Relaxed structures: amorphous Sn80Si12W8 oxide

A learned potential made each cell by melting and quenching, and DFT then relaxed it at 0 K.

A cell of the glass, with its volume free (O69Si4Sn26W3), relaxed in r2SCAN+rVV10:
102
Lattice="11.0069 0 0 0 11.0069 0 0 0 11.0069" pbc="T T T"
Sn 10.766 4.455 0.238
O 5.517 6.534 0.361
Si 2.424 8.945 0.648
O 2.056 10.585 0.643
O 5.531 3.521 0.744
O 7.86 7.896 0.657
O 7.712 1.496 0.834
W 4.549 5.079 0.765
Sn 5.861 8.538 0.856
Sn 9.76 1.515 0.982
O 5.003 0.277 1.143
O 2.856 5.383 1.06
O 3.91 8.625 1.197
O 1.29 8.128 1.476
O 7.887 4.373 1.553
O 0.016 3.006 1.669
Sn 8.592 6.288 1.705
Sn 3.219 0.655 1.953
O 10.58 5.847 1.955
O 3.06 2.625 2.104
O 7.094 10.176 2.348
O 4.998 5.033 2.646
O 9.408 0.907 2.81
O 5.968 8.012 2.83
Sn 7.422 1.059 2.911
Sn 1.171 6.757 2.898
O 1.43 0.79 3.133
Sn 1.392 2.797 3.196
O 3.038 9.907 3.186
O 6.171 2.467 3.294
Sn 6.887 4.316 3.414
O 1.694 4.843 3.351
O 7.705 6.172 3.436
O 3.17 6.89 3.423
Si 6.881 9.182 3.638
Sn 4.226 8.486 4.036
Sn 3.626 4.953 4.118
O 8.588 3.609 4.232
O 8.324 8.887 4.298
O 0.439 7.998 4.381
Sn 1.502 10.087 4.524
O 5.682 9.742 4.584
O 2.872 3.101 4.831
O 0.147 3.19 4.831
O 7.667 0.665 5.03
O 5.542 4.636 5.015
Si 9.773 4.049 5.182
O 10.335 5.608 5.158
O 10.861 10.815 5.194
O 2.844 0.23 5.545
O 5.002 7.105 5.512
O 2.867 8.686 5.528
Sn 9.032 10.255 5.598
O 2.717 5.552 5.845
Si 5.902 5.855 6.063
Sn 1.557 3.832 6.206
Sn 10.56 7.253 6.212
O 7.491 5.927 6.259
O 5.089 1.608 6.354
O 9.558 3.657 6.744
O 7.194 9.333 6.746
Sn 7.012 1.233 6.881
W 3.345 1.309 6.857
Sn 3.295 7.235 6.892
O 9.809 8.944 6.929
O 1.627 2.018 7.08
O 6.977 3.21 7.235
O 8.902 0.474 7.341
O 1.186 7.639 7.275
O 5.168 5.55 7.47
Sn 8.321 4.821 7.707
O 3.585 3.214 7.808
O 0.884 4.703 7.784
O 4.687 8.543 7.764
O 9.528 6.422 8.039
O 3.563 0.288 8.282
W 6.33 9.076 8.256
O 6.213 0.041 8.356
O 0.854 10.797 8.432
Sn 5.402 3.823 8.455
O 2.902 6.37 8.671
Sn 9.984 10.277 8.699
O 6.913 7.429 8.885
Sn 2.287 4.358 9.158
Sn 1.199 7.356 9.268
O 8.258 9.499 9.317
O 7.166 4.645 9.381
O 6.081 2.229 9.596
Sn 8.749 7.53 9.722
O 10.568 8.422 9.708
Sn 1.501 0.903 9.937
O 4.137 4.486 9.954
Sn 5.03 0.57 10.126
O 1.122 2.989 10.128
O 2.379 8.661 10.071
O 5.674 9.588 10.17
O 1.02 5.627 10.283
O 3.3 1.526 10.477
O 10.556 0.434 10.552
O 9.382 3.096 10.597
O 9.257 5.871 10.775
Sn 7.342 3.275 10.935

A cell of the glass, with its volume free (O66Si4Sn26W2), relaxed in r2SCAN+rVV10:
98
Lattice="10.6846 0 0 0 10.6846 0 0 0 10.6846" pbc="T T T"
Sn 3.128 6.232 0.042
Sn 10.022 5.084 0.234
O 6.352 9.861 0.151
O 3.749 1.356 0.301
Si 7.453 2.911 0.331
O 9.151 8.976 0.325
O 5.97 3.613 0.509
Sn 2.282 2.722 0.722
O 1.179 5.923 0.667
O 7.305 1.439 0.957
O 0.434 3.381 1.112
O 8.689 3.652 1.072
Sn 5.417 0.665 1.184
O 2.691 7.837 1.329
Sn 2.102 9.827 1.376
Sn 10.046 1.708 1.623
O 4.514 5.866 1.562
O 1.376 1.025 1.698
Sn 7.822 9.533 1.707
O 6.781 7.757 1.788
Sn 4.758 7.904 1.833
O 4.042 9.908 1.912
O 9.632 6.032 2.022
O 3.081 3.558 2.331
Sn 5.188 4.194 2.41
O 0.635 8.896 2.402
O 9.359 0.031 2.484
Sn 0.812 6.775 2.617
O 5.27 2.138 2.679
O 6.345 10.427 2.823
O 6.994 4.981 3.105
O 9.09 2.475 3.27
O 8.596 8.487 3.308
Sn 9.079 4.47 3.435
O 2.545 6.315 3.446
O 0.424 4.782 3.621
Sn 7.261 7.024 3.705
O 5.245 7.363 3.776
Sn 2.329 4.461 3.964
Sn 10.13 9.511 4.04
O 3.08 0.786 4.159
Sn 5.444 0.944 4.271
O 4.43 4.381 4.286
O 8.83 6.146 4.548
O 0.318 1.453 4.602
O 0.515 7.692 4.565
O 3.151 8.63 4.726
O 7.064 1.746 5.166
Sn 9.093 1.854 5.347
W 1.933 1.181 5.421
Si 1.725 8.429 5.418
O 1.065 9.962 5.363
O 8.965 10.391 5.445
O 2.29 3.089 5.494
O 9.175 3.858 5.464
Sn 4.945 8.334 5.51
O 5.377 10.218 5.589
O 6.923 7.895 5.658
O 4.675 1.936 5.937
Sn 4.428 3.936 6.196
O 3.652 5.824 6.301
Sn 9.594 5.789 6.387
O 9.618 7.78 6.627
O 0.791 5.247 6.741
O 1.952 7.845 6.897
Sn 8.159 9.038 6.924
O 2.516 0.684 7.067
Sn 6.36 1.527 7.158
O 8.377 1.645 7.284
O 0.225 2.224 7.259
O 6.034 3.662 7.346
Si 3.165 6.896 7.431
O 4.525 7.887 7.471
O 8.119 5.47 7.614
O 6.68 10.21 7.818
O 3.378 3.581 7.887
Sn 1.364 3.767 7.912
O 9.549 9.984 8.26
O 7.259 7.815 8.613
Sn 9.544 2.176 8.794
O 2.704 6.224 8.801
Sn 3.292 0.97 8.921
O 5.187 1.759 8.88
Si 7.47 6.162 8.911
Sn 5.593 8.896 9.142
Sn 5.129 3.843 9.24
O 10.454 4.036 9.198
O 5.941 5.631 9.177
O 3.87 9.86 9.211
O 0.004 7.609 9.275
O 7.737 2.934 9.433
O 1.798 2.193 9.454
W 10.339 9.234 9.697
O 8.425 5.986 10.195
O 1.31 9.908 10.203
O 9.831 1.046 10.393
O 3.457 4.203 10.42
O 4.687 7.643 10.45

A cell of the glass, with its volume free (O69Si4Sn26W3), relaxed in r2SCAN+rVV10:
102
Lattice="11.0396 0 0 0 11.0396 0 0 0 11.0396" pbc="T T T"
Sn 10.252 0.176 0.121
O 3.045 0.879 0.144
O 7.916 5.07 0.246
O 5.048 7.557 0.227
Sn 0.145 6.074 0.53
O 0.369 8.241 0.609
W 6.366 3.572 0.683
O 0.61 4.234 0.93
O 2.91 9.29 1.027
Sn 4.347 10.703 1.023
O 4.871 2.681 1.104
Sn 4.11 6.155 1.214
O 6.221 10.256 1.154
O 10.357 2.007 1.341
O 2.069 6.732 1.394
O 8.722 0.093 1.455
Si 1.748 8.353 1.526
O 0.52 10.72 1.547
O 7.568 2.746 1.683
O 5.926 5.142 1.672
Si 0.359 3.092 2.022
Sn 7.873 6.025 2.002
O 9.908 6.343 2.163
O 3.369 4.69 2.527
Sn 7.551 9.68 2.482
O 1.681 2.403 2.618
Sn 3.611 2.716 2.731
O 7.036 7.664 2.665
O 4.079 0.651 2.813
Sn 8.884 1.717 2.773
O 4.042 7.26 2.931
O 1.178 8.577 3.041
O 9.447 9.02 2.991
O 10.331 3.471 3.244
Sn 0.095 10.345 3.398
O 7.915 4.818 3.571
O 7.459 0.407 3.656
Sn 10.655 7.436 3.81
O 5.316 2.561 3.886
O 5.814 9.553 3.878
O 9.97 0.736 4.235
Sn 3.006 5.917 4.176
O 0.994 6.081 4.247
Sn 5.458 0.48 4.324
Sn 5.511 7.622 4.32
O 1.709 0.004 4.409
O 5.288 5.594 4.502
O 8.235 2.61 4.682
Sn 6.406 4.016 4.863
Sn 9.522 4.299 4.887
O 2.898 4.189 5.1
O 9.489 6.45 5.121
O 10.744 9.079 5.08
O 3.707 7.453 5.427
O 7.048 7.591 5.597
O 4.044 0.181 5.75
Sn 8.497 0.731 5.718
W 2.138 0.357 6.139
O 6.563 0.372 6.076
O 1.945 2.101 6.141
O 7.885 4.938 6.131
Si 8.145 6.566 6.121
O 5.869 3.027 6.432
O 10.772 3.905 6.375
O 1.685 9.334 6.514
Si 10.961 9.614 6.616
Sn 1.81 4.077 6.719
O 9.126 10.109 6.726
O 0.312 0.18 6.793
O 9.089 1.967 7.172
Sn 2.978 7.957 7.236
O 1.974 6.056 7.354
O 4.653 9.111 7.532
O 8.554 7.036 7.617
Sn 5.221 11.038 7.631
O 10.577 8.545 7.801
O 2.926 0.271 7.915
O 3.491 3.98 8.082
Sn 5.486 3.492 8.27
W 10.156 2.846 8.351
O 0.893 3.235 8.434
Sn 8.408 9.067 8.402
O 6.404 5.241 8.562
O 4.177 6.925 8.569
O 6.738 10.056 8.612
O 5.168 1.597 8.702
O 9.277 4.289 8.862
O 2.171 8.677 9.093
Sn 2.908 5.532 9.22
Sn 8.085 5.909 9.389
Sn 5.355 8.345 9.479
O 7.279 7.769 9.644
O 9.981 1.708 9.724
Sn 0.217 8.401 9.656
Sn 2.565 10.652 9.739
O 1.202 6.284 9.887
O 0.613 10.559 9.853
O 4.509 10.093 10.024
O 6.637 3.108 10.051
O 9.443 9.567 10.052
O 9.796 6.773 10.2
O 3.951 4.852 10.746

A cell of the glass, with its volume free (O66Si4Sn26W2), relaxed in r2SCAN+rVV10:
98
Lattice="10.786 0 0 0 10.786 0 0 0 10.786" pbc="T T T"
O 10.425 9.394 0.044
O 9.132 1.187 0.145
Sn 4.542 6.127 0.181
W 4.793 2.419 0.259
W 1.289 9.979 0.446
O 8.87 4.67 0.544
O 5.379 8.144 0.538
O 6.601 5.941 0.587
O 0.905 0.955 0.651
O 6.496 3.246 0.774
O 7.816 10.049 1.018
Si 7.331 4.593 1.098
Sn 7.332 8.023 1.243
O 4.805 0.869 1.278
O 1.038 6.076 1.455
Sn 10.736 4.434 1.657
O 9.101 7.612 2.002
O 1.914 9.395 2.02
Sn 8.864 0.662 2.114
O 4.263 5.74 2.181
O 9.721 2.82 2.425
O 4.165 2.949 2.376
O 1.431 3.386 2.599
O 7.311 4.783 2.781
O 10.637 0.382 3.12
O 6.723 7.686 3.124
Sn 4.249 1.116 3.226
O 7.693 1.732 3.404
Sn 3.099 4.218 3.477
O 10.211 5.203 3.567
Sn 5.656 6.15 3.607
O 8.186 9.987 3.645
O 2.358 0.659 3.687
O 0.293 7.653 3.671
O 5.283 10.266 3.791
Sn 8.592 3.655 3.889
Sn 9.031 8.17 3.89
Sn 1.195 9.63 3.905
Sn 0.74 2.067 4.021
O 2.145 5.804 4.019
Si 0.613 6.174 4.275
O 4.799 4.608 4.6
O 2.724 8.778 4.675
Sn 7.011 0.369 4.795
O 5.421 1.853 4.8
O 2.38 2.917 5.034
O 9.972 3.018 5.207
O 5.126 7.246 5.193
O 10.381 9.328 5.177
O 8.38 7.027 5.332
Sn 4.465 9.252 5.393
O 7.499 3.767 5.556
O 0.666 1.028 5.787
O 0.474 6.089 5.904
O 8.648 0.708 6.156
Sn 5.428 3.381 6.163
O 6.234 10.016 6.265
O 3.962 0.323 6.531
Sn 2.349 1.48 6.791
Sn 8.619 2.608 6.814
Sn 10.368 10.359 6.849
O 3.807 8.27 7.019
Sn 4.789 6.53 7.125
O 6.617 2.071 7.247
O 2.999 5.486 7.193
Si 1.441 6.061 7.218
O 5.801 4.903 7.318
Sn 8.399 7.325 7.264
O 1.559 10.246 7.39
O 3.804 2.837 7.455
O 6.496 7.654 7.64
Sn 5.558 0.465 7.876
O 8.693 5.54 7.936
O 1.355 7.5 7.908
O 9.326 8.935 7.887
O 0.888 4.825 8.167
O 1.5 2.272 8.484
Sn 2.625 8.929 8.489
O 9.4 3.028 8.584
O 9.982 0.425 8.654
O 4.503 9.836 8.903
Sn 2.785 3.941 8.971
O 6.999 10.338 8.958
O 4.52 7.038 9.164
Sn 9.912 4.899 9.304
Sn 5.942 8.555 9.386
O 5.345 1.643 9.566
Sn 10.759 1.868 9.822
O 2.326 10.435 9.842
Sn 8.735 10.062 9.882
O 10.63 6.573 10.014
O 7.861 8.122 10.039
O 4.646 4.298 10.089
O 2.522 5.634 10.229
O 1.989 8.101 10.519
O 3.042 2.587 10.596
O 0.326 3.713 10.555
Si 1.283 6.63 10.736

A cell of the glass, with its volume free (O69Si4Sn26W3), relaxed in r2SCAN+rVV10:
102
Lattice="10.9074 0 0 0 10.9074 0 0 0 10.9074" pbc="T T T"
O 2.361 1.329 0.141
Si 3.133 2.741 0.06
O 6.153 6.871 0.136
O 0.453 10.51 0.399
Sn 2.535 5.885 0.468
O 2.443 7.9 0.545
O 4.571 2.008 0.609
W 10.038 6.2 0.615
Sn 9.468 9.87 0.62
Sn 9.391 2.462 0.827
O 9.552 4.477 0.768
O 10.666 8.109 0.812
O 2.676 3.934 1.107
O 4.887 9.259 1.06
O 0.429 2.479 1.238
Sn 6.183 2.94 1.2
Sn 6.688 8.412 1.234
O 5.416 4.666 1.311
O 0.845 5.69 1.735
O 2.788 10.383 1.747
O 7.694 1.946 1.924
Sn 1.124 0.642 1.95
O 8.999 6.719 2.049
O 9.804 0.626 2.15
O 3.757 6.493 2.165
O 8.16 9.513 2.153
Sn 3.324 8.502 2.314
Sn 0.971 3.864 2.607
O 6.451 7.359 2.966
Sn 5.355 5.49 3.091
O 1.986 2.062 3.153
Sn 8.095 0.352 3.3
O 10.039 3.472 3.286
O 6.178 10.733 3.363
O 7.336 4.916 3.49
O 0.71 10.043 3.494
O 1.864 7.72 3.748
O 4.843 3.495 3.852
Sn 8.24 6.76 3.901
O 4.005 9.323 3.969
O 2.16 4.514 4.18
O 9.741 8.121 4.365
O 7.498 2.029 4.457
Si 5.037 10.449 4.462
Sn 3.034 2.66 4.73
Sn 8.666 3.688 4.672
W 0.51 8.698 4.668
O 4.413 1.061 4.776
O 4.525 6.213 4.805
O 8.92 10.604 4.982
Sn 2.523 6.236 5.234
O 9.23 5.528 5.309
Sn 5.828 2.66 5.485
O 7.148 7.091 5.63
O 1.284 2.391 5.744
O 0.76 6.925 5.839
O 5.696 9.63 5.788
O 9.481 2.429 6.133
O 7.129 4.069 6.096
Sn 5.274 7.628 6.166
O 3.286 7.911 6.225
O 0.959 9.583 6.189
O 4.08 3.216 6.414
Sn 8.381 0.702 6.559
O 6.392 1.134 6.667
Sn 8.019 5.796 7.005
O 2.424 5.351 7.146
W 0.293 2.499 7.242
O 3.707 10.89 7.17
O 5.192 5.964 7.502
Sn 2.621 9.326 7.519
O 0.07 4.262 7.586
O 9.646 6.986 7.629
O 7.702 10.056 7.817
Sn 5.595 10.548 7.82
O 10.025 0.803 7.877
Sn 0.624 6.205 7.883
Sn 3.971 4.407 8.109
O 7.133 7.27 8.219
O 4.861 8.589 8.159
O 1.428 1.808 8.313
O 7.893 1.965 8.479
O 1.502 7.934 8.47
O 8.158 4.631 8.564
O 5.681 3.521 8.717
Sn 8.638 8.404 8.801
Si 7.238 3.405 9.021
Si 9.261 1.397 9.215
Sn 5.403 6.993 9.287
O 10.202 9.393 9.428
O 3.087 3.361 9.512
O 2.638 9.886 9.557
O 5.424 0.155 9.719
O 3.748 5.907 9.726
O 10.105 2.626 9.763
O 0.737 6.02 10.106
O 9.043 6.72 10.172
Sn 1.073 8.822 10.286
O 8.8 0.659 10.582
O 7.474 3.204 10.637
O 7.817 9.052 10.577
Sn 3.872 10.803 10.905

A cell of the glass, with its volume free (O67Si3Sn26W3), relaxed in r2SCAN+rVV10:
99
Lattice="10.6629 0 0 0 10.6629 0 0 0 10.6629" pbc="T T T"
O 2.949 6.251 0.023
Sn 1.708 9.52 0.199
O 3.885 9.373 0.268
O 0.818 7.648 0.359
O 8.743 5.457 0.472
Sn 4.669 7.213 0.71
Sn 4.845 0.384 0.933
O 6.102 5.802 0.937
O 6.412 1.638 1.122
Sn 6.156 3.816 1.236
O 7.55 10.102 1.28
O 8.902 1.798 1.544
O 0.618 2.359 1.545
Sn 7.922 7 1.58
O 3.124 1.033 1.673
Sn 2.53 2.989 1.731
Sn 9.679 3.787 1.761
Sn 1.838 6.51 1.868
O 9.366 8.274 2.041
O 0.048 5.463 2.092
O 6.181 8.033 2.088
O 4.542 3.289 2.217
O 1.512 9.819 2.163
O 3.5 7.5 2.286
O 7.713 3.989 2.449
W 7.918 0.661 2.557
O 2.511 4.787 2.676
O 4.824 10.128 2.785
Sn 10.6 9.167 3.296
Si 5.747 8.937 3.419
O 9.367 0.149 3.462
O 0.884 7.347 3.522
Sn 2.704 0.386 3.621
O 6.874 1.706 3.644
O 8.182 6.43 3.637
O 2.596 2.442 3.783
O 5.6 5.029 3.823
O 9.734 3.894 3.875
O 7.128 9.63 4.014
Sn 3.868 4.073 4.15
Sn 10.159 5.943 4.05
Sn 7.826 3.367 4.429
O 5.17 7.86 4.513
O 1.063 10.353 4.577
Sn 6.56 6.371 4.968
O 3.891 0.139 5.145
O 9.815 8.672 5.228
O 2.767 5.325 5.346
O 8.395 1.984 5.687
O 4.781 3.074 5.767
O 1.973 8.261 5.793
O 7.339 4.643 5.862
O 10.459 5.889 5.953
Sn 8.007 9.589 6.046
O 0.781 3.044 6.157
Sn 3.578 7.115 6.168
O 7.424 7.612 6.338
Sn 4.955 1.118 6.433
W 0.624 9.303 6.431
O 5.217 5.991 6.49
O 6.47 10.595 6.693
O 9.715 10.642 6.67
Sn 1.213 4.829 6.813
Sn 9.917 2.02 6.881
O 4.56 8.567 7.039
O 1.585 0.046 7.164
Sn 5.782 4.246 7.291
O 6.171 2.313 7.733
O 2.479 6.203 7.654
O 0.253 8.324 7.842
O 9.024 3.534 8
O 3.798 0.467 8.082
O 2.75 2.609 8.139
O 8.063 9.154 8.217
Si 2.112 1.084 8.339
Sn 7.203 7.344 8.429
O 0.426 1.699 8.506
O 7.053 5.325 8.52
O 9.101 6.486 8.681
O 4.459 4.44 8.777
O 0.419 5.129 8.776
Sn 4.355 9.308 8.817
O 2.389 8.671 9.105
W 8.885 4.802 9.292
Sn 1.499 6.807 9.277
Si 3.591 3.254 9.405
O 8.552 1.006 9.549
O 5.372 7.643 9.459
Sn 6.668 1.742 9.568
O 5.927 10.496 9.805
O 1.986 0.676 9.964
Sn 8.467 9.713 10.107
O 4.654 2.213 10.152
O 7.283 3.547 10.193
Sn 10.506 1.581 10.42
O 9.926 3.505 10.424
O 7.791 7.896 10.435
O 2.492 3.602 10.523
O 10.376 10.217 10.647
